Relaxed point defects in Ba2HfPtO6 (Fm-3m)

Each is one defect in a periodic cell, named by the atoms that it adds and removes. Nearby atoms may have rearranged, and its site needn't be the most stable one. Unless it was free, the lattice is the bulk crystal's, which may come from another functional.

K in place of one Ba atom (Ba11Hf6KO36Pt6, charge +1), loosely relaxed in r2SCAN+rVV10:
60
Lattice="8.1611 4.0806 -4.0806 4.0806 -8.1611 -4.0806 -4.0806 -4.0806 -8.1611" pbc="T T T"
O 8.249 -7.487 -14.573
Ba 5.973 -6.063 -14.22
O 2.044 -8.206 -12.252
Pt 4.076 -8.184 -12.264
O 6.126 -8.167 -12.342
Hf 4.047 -4.107 -12.252
O 4.053 -2.073 -12.346
O 4.04 -6.154 -12.237
O 8.113 -6.099 -12.196
O 6.117 -4.083 -12.242
O 0.079 -10.493 -11.569
O -0.028 -8.115 -10.182
O 4.146 -8.137 -10.246
Ba 2.059 -6.134 -10.167
Ba 6.083 -6.102 -10.194
O 0.021 -4.086 -10.24
O 4.07 -4.059 -10.186
O 8.148 -4.085 -10.226
Ba 1.994 -2.085 -10.202
Ba 6.159 -2.067 -10.216
K 2.242 -10.124 -10.135
O -2.066 -4.172 -8.264
O 4.08 -2.006 -8.266
Pt -0.005 -8.164 -8.169
Hf 4.072 -8.202 -8.221
O 2.022 -8.147 -8.158
O 8.15 -6.158 -8.169
O 0.023 -6.142 -8.169
Hf -0.032 -4.077 -8.154
O 2.051 -4.086 -8.173
Pt 4.076 -4.08 -8.161
O 6.103 -4.092 -8.174
Hf 8.169 -4.095 -8.181
O 10.229 -4.104 -8.176
O 0.027 -2.04 -8.211
O 8.135 -2.048 -8.182
O 6.121 -0.013 -8.209
O 4.077 -6.108 -8.144
Hf 4.094 0.068 -8.054
O 4.055 -8.254 -6.161
Ba 2.008 -6.131 -6.179
Ba 6.148 -6.136 -6.152
Ba 2.004 -2.078 -6.159
Ba 6.124 -2.075 -6.158
O 8.118 -0.03 -6.155
Ba 6.132 2.041 -6.176
O 4.082 -4.179 -6.09
O 0.025 -4.126 -6.126
O 8.131 -4.103 -6.127
O 4.061 -0.026 -6.111
O 2.05 -4.181 -4.089
Pt -0.003 -4.104 -4.108
O 0.067 -2.081 -4.091
O 4.067 -2.027 -4.108
O 2.055 0.006 -4.079
Pt 4.072 -0.002 -4.082
O 6.087 -0.017 -4.093
Hf 4.105 -3.971 -4.014
Ba 2.026 -2.061 -2.057
Pt 0.008 -0.096 -0.101

K in place of one Ba atom (Ba25Hf13KO78Pt13, charge -1), relaxed in r2SCAN+rVV10:
130
Lattice="12.2417 0 -4.0806 4.0806 -12.2417 0 0 4.0806 -12.2417" pbc="T T T"
O 12.243 -8.16 -14.268
Ba 10.198 -6.127 -14.277
Ba 14.311 -6.12 -14.282
O 12.243 -4.081 -14.297
Ba 10.201 -2.04 -14.283
O 8.159 0.001 -14.295
O 12.24 0.003 -14.268
Ba 10.205 2.047 -14.276
O 6.099 -8.186 -12.268
O 4.057 -6.142 -12.267
O 8.184 -6.099 -12.267
O 6.141 -4.055 -12.267
O 10.212 -8.161 -12.243
Pt 12.241 -8.159 -12.243
O 14.271 -8.161 -12.242
Hf 8.134 -8.134 -12.217
O 12.242 -6.135 -12.242
Hf 4.107 -4.107 -12.216
Pt 8.161 -4.08 -12.242
O 10.189 -4.079 -12.245
Hf 12.242 -4.083 -12.242
O 14.295 -4.079 -12.241
O 8.164 -2.051 -12.243
O 4.079 -2.028 -12.244
O 12.242 -2.027 -12.243
O 2.055 0.002 -12.242
Pt 4.081 0 -12.241
O 6.106 0 -12.242
Hf 8.16 0.001 -12.241
O 10.216 0.001 -12.243
Pt 12.243 0.002 -12.244
O 4.082 2.03 -12.243
O 12.241 2.028 -12.242
O 8.16 2.057 -12.243
O 4.057 -8.185 -10.224
O 8.184 -8.183 -10.181
O 12.241 -8.16 -10.217
K 6.121 -6.12 -10.202
Ba 10.174 -6.12 -10.203
Ba 14.285 -6.128 -10.208
O 4.056 -4.056 -10.181
O 8.186 -4.056 -10.222
O 12.24 -4.081 -10.187
Ba 6.121 -2.068 -10.202
Ba 2.046 -2.043 -10.21
Ba 10.197 -2.045 -10.195
O 4.081 0.001 -10.217
O 8.163 0 -10.188
O 12.243 0.002 -10.218
Ba 6.115 2.045 -10.21
Ba 2.041 2.069 -10.202
Ba 10.213 2.052 -10.213
O 12.242 -10.213 -8.164
Pt 8.161 -8.16 -8.162
O 10.19 -8.161 -8.16
Hf 12.241 -8.159 -8.163
O 14.298 -8.16 -8.163
Hf 4.107 -8.135 -8.189
O 12.24 -6.106 -8.16
Pt 4.081 -4.08 -8.162
Hf 8.136 -4.105 -8.187
O 10.215 -4.079 -8.161
Pt 12.242 -4.082 -8.162
O 4.078 -2.052 -8.16
O 12.242 -2.055 -8.163
O 8.162 -2.026 -8.162
O 2.026 0.002 -8.163
Hf 4.081 0.001 -8.165
O 6.136 0 -8.163
Pt 8.162 0.001 -8.164
O 10.188 0.002 -8.163
Hf 12.243 0.002 -8.161
O 4.083 2.054 -8.161
O 6.142 -8.185 -8.137
O 4.057 -6.099 -8.139
O 8.186 -6.14 -8.137
O 6.101 -4.055 -8.137
Ba 6.113 -10.195 -6.125
Ba 10.201 -10.201 -6.122
Ba 14.287 -10.193 -6.117
O 4.08 -8.161 -6.111
O 8.163 -8.163 -6.134
O 12.242 -8.16 -6.107
Ba 6.121 -6.12 -6.149
Ba 10.196 -6.112 -6.126
Ba 14.293 -6.131 -6.111
O 4.079 -4.078 -6.133
O 8.162 -4.078 -6.108
O 12.243 -4.082 -6.136
Ba 10.191 -2.05 -6.132
Ba 2.041 -2.04 -6.122
Ba 6.128 -2.044 -6.127
O 4.081 0.001 -6.109
O 8.16 0.001 -6.137
O 12.238 -0.002 -6.111
O 4.081 -10.186 -4.081
O 8.16 -10.215 -4.08
O 12.243 -10.186 -4.083
Pt 4.082 -8.16 -4.082
O 6.106 -8.16 -4.082
Hf 8.158 -8.16 -4.081
O 10.214 -8.16 -4.081
Pt 12.243 -8.162 -4.08
O 14.269 -8.16 -4.082
O 4.081 -6.135 -4.082
O 8.16 -6.105 -4.083
O 12.243 -6.136 -4.079
O 2.028 -4.082 -4.081
Hf 4.082 -4.081 -4.082
O 6.135 -4.078 -4.083
Pt 8.158 -4.079 -4.081
O 10.186 -4.081 -4.081
Hf 12.242 -4.079 -4.081
O 8.16 -2.053 -4.08
O 4.081 -2.024 -4.082
O 12.239 -2.029 -4.085
O 2.055 -0.001 -4.08
Pt 4.079 0.002 -4.081
O 6.105 0.003 -4.08
Hf 8.162 0.002 -4.081
O 10.212 -0.002 -4.084
Pt 12.24 -0.001 -4.083
O 4.08 -8.16 -2.053
O 4.081 0 -2.054
Ba 6.121 -10.2 -2.013
O 8.162 -8.158 -2.028
Ba 6.113 -6.125 -2.038
O 4.081 -4.08 -2.025
Ba 2.047 -2.035 -2.036
Ba 6.11 -2.029 -2.03
